Relaxed structures: Pm-3m KZnF3(110) on R3c BiFeO3(11-20)

2 cells of KZnF3(110) on 1 of BiFeO3(11-20), with [1-10] along [1-10-1]; the film is strained by −1.8% and −2.6% in the plane and +2.1% along its normal. The learned potential PET-MAD placed the film on the substrate, for up to three pairs of terminations. DFT then relaxed up to 6 Å on each side of the interface, with the rest of the substrate held and the rest of the film rigid, and the same atoms of each slab alone.

The interface (14 Bi, 42 F, 14 Fe, 14 K, 42 O and 14 Zn atoms), relaxed in r2SCAN+rVV10:
140
Lattice="5.5861 0 0 0.056 7.88 0 0 0 53.76" pbc="T T F"
O 1.236 6.651 7.169
O 1.953 2.045 7.524
Bi 2.511 0.028 8.168
O 0.556 4.12 8.171
Bi 2.807 3.88 8.422
Fe 0.474 5.918 8.661
Fe 0.45 2.299 8.784
O 0.591 0.458 9.095
O 2.131 5.901 9.668
O 4.46 2.699 9.764
O 1.821 2.822 10.091
O 4.902 6.094 10.105
O 3.373 0.312 10.929
Bi 0.006 0.077 11.311
Fe 3.163 2.195 11.291
Fe 3.128 6.19 11.252
Bi 5.613 4.102 11.391
O 3.432 4.306 11.709
O 4.884 2.174 12.414
O 1.757 6.551 12.575
O 4.549 6.59 12.775
O 2.11 2.106 12.922
O 0.609 4.245 13.662
Bi 2.832 0.027 14.046
Fe 0.333 2.194 14.046
Bi 2.86 3.967 14.046
Fe 0.361 6.134 14.046
O 0.581 0.304 14.43
O 2.138 6.046 15.171
O 4.521 2.65 15.317
O 1.728 2.65 15.554
O 4.931 6.046 15.701
O 3.374 0.304 16.442
Bi 0.039 0.027 16.825
Fe 3.126 2.194 16.825
Bi 0.067 3.967 16.825
Fe 3.154 6.134 16.825
O 3.402 4.245 17.209
O 4.903 2.106 17.95
O 1.756 6.59 18.096
O 4.549 6.59 18.334
O 2.11 2.106 18.48
O 0.609 4.245 19.221
Bi 2.832 0.027 19.604
Fe 0.333 2.194 19.604
Bi 2.86 3.967 19.604
Fe 0.361 6.134 19.604
O 0.581 0.304 19.988
O 2.138 6.046 20.729
O 4.515 2.629 20.866
O 1.721 2.645 21.095
O 4.926 6.044 21.248
O 3.389 0.299 21.977
Bi 0.01 0.052 22.348
Fe 3.109 2.197 22.373
Bi 0.038 3.946 22.373
Fe 3.172 6.101 22.352
O 3.383 4.223 22.736
O 4.882 2.101 23.504
O 1.784 6.581 23.639
O 4.528 6.579 23.856
O 2.072 2.006 23.967
O 0.592 4.229 24.732
Fe 0.378 2.107 25.118
Fe 0.339 6.16 25.096
Bi 2.808 7.869 25.11
Bi 2.725 3.992 25.229
O 0.566 0.242 25.431
O 2.022 5.97 26.251
F 4.474 2.313 26.485
O 1.69 2.602 26.529
F 4.72 6.045 26.676
F 2.941 0.23 27.843
Zn 2.909 2.214 27.98
Zn 2.98 6.111 27.957
K 0.133 0.248 28.082
K 0.204 4.151 28.122
F 3.156 4.176 28.226
F 4.314 2.089 29.427
F 1.537 6.163 29.41
F 1.542 2.152 29.491
F 4.311 6.255 29.47
K 2.892 0.22 30.91
Zn 0.108 2.185 30.896
F 0.109 4.164 30.862
K 2.923 4.166 30.908
Zn 0.141 6.141 30.885
F 0.123 0.221 30.952
F 1.507 2.192 32.346
F 4.3 2.192 32.346
F 1.535 6.132 32.346
F 4.328 6.132 32.346
K 0.097 0.222 33.803
F 2.89 0.222 33.803
Zn 2.904 2.192 33.803
K 0.125 4.162 33.803
F 2.918 4.162 33.803
Zn 2.932 6.132 33.803
F 1.507 2.192 35.26
F 4.3 2.192 35.26
F 1.535 6.132 35.26
F 4.328 6.132 35.26
F 0.097 0.222 36.717
K 2.89 0.222 36.717
Zn 0.111 2.192 36.717
F 0.125 4.162 36.717
K 2.918 4.162 36.717
Zn 0.139 6.132 36.717
F 1.507 2.192 38.174
F 4.3 2.192 38.174
F 1.535 6.132 38.174
F 4.328 6.132 38.174
K 0.097 0.222 39.63
F 2.89 0.222 39.63
Zn 2.904 2.192 39.63
K 0.125 4.162 39.63
F 2.918 4.162 39.63
Zn 2.932 6.132 39.63
F 1.507 2.192 41.087
F 4.3 2.192 41.087
F 1.535 6.132 41.087
F 4.328 6.132 41.087
F 0.109 0.223 42.545
K 2.854 0.224 42.524
Zn 0.111 2.193 42.547
F 0.137 4.163 42.545
K 2.882 4.164 42.524
Zn 0.139 6.133 42.547
F 4.17 2.191 43.846
F 4.197 6.131 43.846
F 1.403 2.193 44.123
F 1.431 6.133 44.123
Zn 2.931 2.19 45.414
Zn 2.959 6.13 45.414
F 2.569 0.223 45.523
K 5.516 0.217 45.493
F 2.597 4.163 45.523
K 5.544 4.157 45.493
F 4.356 2.19 46.626
F 4.384 6.13 46.626

The strained slab of Pm-3m KZnF3(110) alone (42 F, 14 K and 14 Zn atoms), relaxed in r2SCAN+rVV10:
70
Lattice="5.5861 0 0 0.056 7.88 0 0 0 33.6" pbc="T T F"
F 4.34 2.183 6.906
F 4.368 6.123 6.905
F 2.57 0.217 8.003
K 5.512 0.209 7.995
K 5.54 4.149 7.995
F 2.598 4.156 8.003
Zn 2.915 2.185 8.116
Zn 2.943 6.125 8.116
F 1.365 2.186 9.377
F 1.393 6.126 9.377
F 4.14 2.186 9.688
F 4.168 6.126 9.689
F 0.1 0.217 10.976
K 2.838 0.218 11.008
Zn 0.091 2.187 10.966
F 0.128 4.157 10.976
K 2.866 4.158 11.008
Zn 0.119 6.127 10.967
F 1.488 2.187 12.431
F 4.281 2.187 12.431
F 1.516 6.127 12.431
F 4.309 6.127 12.431
K 0.078 0.217 13.888
F 2.871 0.217 13.888
Zn 2.885 2.187 13.888
K 0.106 4.157 13.888
F 2.899 4.157 13.888
Zn 2.913 6.127 13.888
F 1.488 2.187 15.345
F 4.281 2.187 15.345
F 1.516 6.127 15.345
F 4.309 6.127 15.345
F 0.078 0.217 16.802
K 2.871 0.217 16.802
Zn 0.092 2.187 16.802
F 0.106 4.157 16.802
K 2.899 4.157 16.802
Zn 0.12 6.127 16.802
F 1.488 2.187 18.259
F 4.281 2.187 18.259
F 1.516 6.127 18.259
F 4.309 6.127 18.259
K 0.078 0.217 19.715
F 2.871 0.217 19.715
Zn 2.885 2.187 19.715
K 0.106 4.157 19.715
F 2.899 4.157 19.715
Zn 2.913 6.127 19.715
F 1.488 2.187 21.172
F 4.281 2.187 21.172
F 1.516 6.127 21.172
F 4.309 6.127 21.172
F 0.09 0.218 22.63
K 2.835 0.218 22.609
Zn 0.092 2.188 22.632
F 0.118 4.158 22.63
K 2.863 4.158 22.609
Zn 0.12 6.128 22.632
F 4.151 2.185 23.931
F 4.178 6.125 23.931
F 1.384 2.187 24.208
F 1.412 6.127 24.208
Zn 2.912 2.185 25.499
Zn 2.94 6.125 25.499
F 2.55 0.217 25.608
K 5.497 0.211 25.578
F 2.578 4.157 25.608
K 5.525 4.151 25.578
F 4.337 2.184 26.711
F 4.365 6.124 26.711

The interface (14 Bi, 42 F, 14 Fe, 14 K, 42 O and 14 Zn atoms), relaxed in r2SCAN+rVV10:
140
Lattice="5.5861 0 0 0.056 7.88 0 0 0 53.76" pbc="T T F"
O 1.522 2.334 7.283
O 3.666 6.381 7.441
O 0.535 4.787 7.758
Bi 2.455 4.112 8.13
Fe 5.257 6.23 8.344
Bi 2.62 0.006 8.572
O 0.269 0.144 8.563
Fe 0.297 2.053 8.57
O 4.515 2.692 9.608
O 2.014 6.145 9.707
O 1.663 2.656 9.933
O 4.798 6.052 10.172
O 3.372 0.372 10.809
Fe 3.112 2.246 11.16
Bi 0.065 3.957 11.188
Fe 3.115 6.069 11.215
Bi 0.062 7.845 11.227
O 3.373 4.194 11.577
O 4.91 2.113 12.308
O 1.757 6.564 12.509
O 4.549 6.59 12.691
O 2.11 2.106 12.838
O 0.609 4.245 13.578
Bi 2.832 0.027 13.962
Fe 0.333 2.194 13.962
Bi 2.86 3.967 13.962
Fe 0.361 6.134 13.962
O 0.581 0.304 14.346
O 2.138 6.046 15.086
O 4.521 2.65 15.233
O 1.728 2.65 15.47
O 4.931 6.046 15.617
O 3.374 0.304 16.357
Bi 0.039 0.027 16.741
Fe 3.126 2.194 16.741
Bi 0.067 3.967 16.741
Fe 3.154 6.134 16.741
O 3.402 4.245 17.125
O 4.903 2.106 17.865
O 1.756 6.59 18.012
O 4.549 6.59 18.249
O 2.11 2.106 18.396
O 0.609 4.245 19.136
Bi 2.832 0.027 19.52
Fe 0.333 2.194 19.52
Bi 2.86 3.967 19.52
Fe 0.361 6.134 19.52
O 0.581 0.304 19.904
O 2.138 6.046 20.644
O 4.502 2.679 20.768
O 1.722 2.658 21.022
O 4.92 6.023 21.161
O 3.371 0.288 21.905
Bi 0.033 0.008 22.327
Fe 3.121 2.169 22.275
Bi 0.076 3.953 22.276
Fe 3.176 6.123 22.273
O 3.403 4.227 22.73
O 4.89 2.091 23.311
O 1.773 6.527 23.55
O 4.541 6.565 23.768
O 2.093 2.132 23.934
O 0.517 4.19 24.72
Fe 0.137 2.171 25.046
Bi 2.847 3.923 24.978
Fe 0.364 6.12 25.032
Bi 2.772 7.876 25.065
O 0.544 0.311 25.24
O 4.209 2.427 26.14
O 1.963 6.111 26.208
F 1.517 2.495 26.589
F 4.699 6.078 26.572
F 3.04 0.275 27.739
Zn 3.173 2.251 27.824
Zn 3.043 6.14 27.846
K 0.258 0.256 27.96
K 0.27 4.227 28.019
F 3.083 4.201 28.104
F 1.749 2.163 29.346
F 4.528 2.171 29.302
F 1.658 6.231 29.321
F 4.432 6.243 29.348
F 0.287 4.201 30.748
F 0.261 0.261 30.828
K 3.057 0.263 30.786
Zn 0.31 2.223 30.77
K 3.083 4.196 30.792
Zn 0.287 6.179 30.778
F 1.679 2.23 32.228
F 4.472 2.23 32.228
F 1.707 6.17 32.228
F 4.5 6.17 32.228
K 0.268 0.26 33.685
F 3.061 0.26 33.685
Zn 3.075 2.23 33.685
K 0.296 4.2 33.685
F 3.089 4.2 33.685
Zn 3.103 6.17 33.685
F 1.679 2.23 35.142
F 4.472 2.23 35.142
F 1.707 6.17 35.142
F 4.5 6.17 35.142
F 0.268 0.26 36.599
K 3.061 0.26 36.599
Zn 0.282 2.23 36.599
F 0.296 4.2 36.599
K 3.089 4.2 36.599
Zn 0.31 6.17 36.599
F 1.679 2.23 38.056
F 4.472 2.23 38.056
F 1.707 6.17 38.056
F 4.5 6.17 38.056
K 0.268 0.26 39.513
F 3.061 0.26 39.513
Zn 3.075 2.23 39.513
K 0.296 4.2 39.513
F 3.089 4.2 39.513
Zn 3.103 6.17 39.513
F 1.679 2.23 40.97
F 4.472 2.23 40.97
F 1.707 6.17 40.97
F 4.5 6.17 40.97
F 0.256 0.259 42.428
K 3.097 0.259 42.407
Zn 0.282 2.229 42.429
F 0.284 4.199 42.428
K 3.125 4.199 42.407
Zn 0.31 6.169 42.429
F 1.81 2.232 43.728
F 1.838 6.172 43.728
F 4.576 2.23 44.006
F 4.604 6.17 44.006
Zn 3.048 2.232 45.296
Zn 3.076 6.172 45.296
K 0.435 0.266 45.376
F 3.382 0.26 45.405
K 0.463 4.206 45.376
F 3.41 4.2 45.405
F 1.623 2.232 46.509
F 1.651 6.172 46.509

The interface (14 Bi, 42 F, 14 Fe, 14 K, 42 O and 14 Zn atoms), relaxed in r2SCAN+rVV10:
140
Lattice="5.5861 0 0 0.056 7.88 0 0 0 53.76" pbc="T T F"
O 4.912 6.392 7.237
O 4.063 2.025 7.406
O 0.681 3.94 7.88
Bi 3.659 0.005 8.12
Bi 2.898 3.822 8.352
Fe 0.043 2.312 8.549
Fe 0.363 5.732 8.552
O 0.051 0.487 8.892
O 2.006 5.811 9.483
O 1.801 2.571 9.768
O 4.423 2.894 9.883
O 4.821 5.988 10.097
O 3.378 0.286 10.778
Fe 3.048 6.154 11.111
Bi 5.575 0.065 11.219
Fe 3.067 2.179 11.176
Bi 5.564 4.093 11.352
O 3.353 4.306 11.678
O 4.871 2.115 12.361
O 1.758 6.572 12.477
O 4.549 6.59 12.704
O 2.11 2.106 12.851
O 0.609 4.245 13.591
Bi 2.832 0.027 13.975
Fe 0.333 2.194 13.975
Bi 2.86 3.967 13.975
Fe 0.361 6.134 13.975
O 0.581 0.304 14.359
O 2.138 6.046 15.099
O 4.521 2.65 15.246
O 1.728 2.65 15.483
O 4.931 6.046 15.63
O 3.374 0.304 16.37
Bi 0.039 0.027 16.754
Fe 3.126 2.194 16.754
Bi 0.067 3.967 16.754
Fe 3.154 6.134 16.754
O 3.402 4.245 17.138
O 4.903 2.106 17.878
O 1.756 6.59 18.025
O 4.549 6.59 18.262
O 2.11 2.106 18.409
O 0.609 4.245 19.149
Bi 2.832 0.027 19.533
Fe 0.333 2.194 19.533
Bi 2.86 3.967 19.533
Fe 0.361 6.134 19.533
O 0.581 0.304 19.917
O 2.138 6.046 20.657
O 4.529 2.66 20.801
O 1.753 2.645 21.023
O 4.921 5.995 21.172
O 3.39 0.298 21.874
Bi 0.016 0.079 22.274
Fe 3.117 2.212 22.312
Bi 0.066 3.999 22.279
Fe 3.156 6.117 22.308
O 3.455 4.227 22.734
O 4.88 2.008 23.379
O 1.827 6.51 23.709
O 4.535 6.691 23.727
O 2.054 1.941 23.905
O 0.102 4.224 24.655
Bi 2.772 0.161 24.974
Fe 0.324 2.146 25.032
Fe 0.26 6.223 25.072
Bi 3.52 4.165 25.235
O 0.588 0.26 25.411
O 4.41 2.456 26.249
O 4.458 5.85 26.358
F 1.726 5.954 26.518
F 1.664 2.467 26.578
F 3.151 0.241 27.765
Zn 3.291 2.215 27.87
Zn 3.316 6.137 27.912
K 0.425 0.246 28.044
K 0.442 4.195 28.055
F 3.17 4.17 28.156
F 1.916 2.117 29.392
F 4.685 2.152 29.361
F 1.927 6.236 29.381
F 4.7 6.216 29.398
K 3.277 0.244 30.847
Zn 0.508 2.202 30.819
F 0.517 4.179 30.794
K 3.304 4.171 30.835
Zn 0.535 6.157 30.83
F 0.473 0.24 30.889
F 1.903 2.209 32.28
F 4.696 2.209 32.28
F 1.931 6.149 32.28
F 4.724 6.149 32.28
K 0.493 0.239 33.736
F 3.286 0.239 33.736
Zn 3.3 2.209 33.736
K 0.521 4.179 33.736
F 3.314 4.179 33.736
Zn 3.328 6.149 33.736
F 1.903 2.209 35.193
F 4.696 2.209 35.193
F 1.931 6.149 35.193
F 4.724 6.149 35.193
F 0.493 0.239 36.65
K 3.286 0.239 36.65
Zn 0.507 2.209 36.65
F 0.521 4.179 36.65
K 3.314 4.179 36.65
Zn 0.534 6.149 36.65
F 1.903 2.209 38.107
F 4.696 2.209 38.107
F 1.931 6.149 38.107
F 4.724 6.149 38.107
K 0.493 0.239 39.564
F 3.286 0.239 39.564
Zn 3.3 2.209 39.564
K 0.521 4.179 39.564
F 3.314 4.179 39.564
Zn 3.328 6.149 39.564
F 1.903 2.209 41.021
F 4.696 2.209 41.021
F 1.931 6.149 41.021
F 4.724 6.149 41.021
F 0.48 0.238 42.479
K 3.321 0.237 42.458
Zn 0.507 2.208 42.48
F 0.508 4.178 42.479
K 3.349 4.177 42.458
Zn 0.535 6.148 42.48
F 2.034 2.21 43.779
F 2.062 6.15 43.779
F 4.8 2.209 44.057
F 4.828 6.149 44.057
Zn 3.273 2.211 45.348
Zn 3.301 6.151 45.348
K 0.659 0.244 45.427
K 0.687 4.184 45.427
F 3.606 0.238 45.456
F 3.634 4.178 45.456
F 1.847 2.211 46.56
F 1.875 6.151 46.56
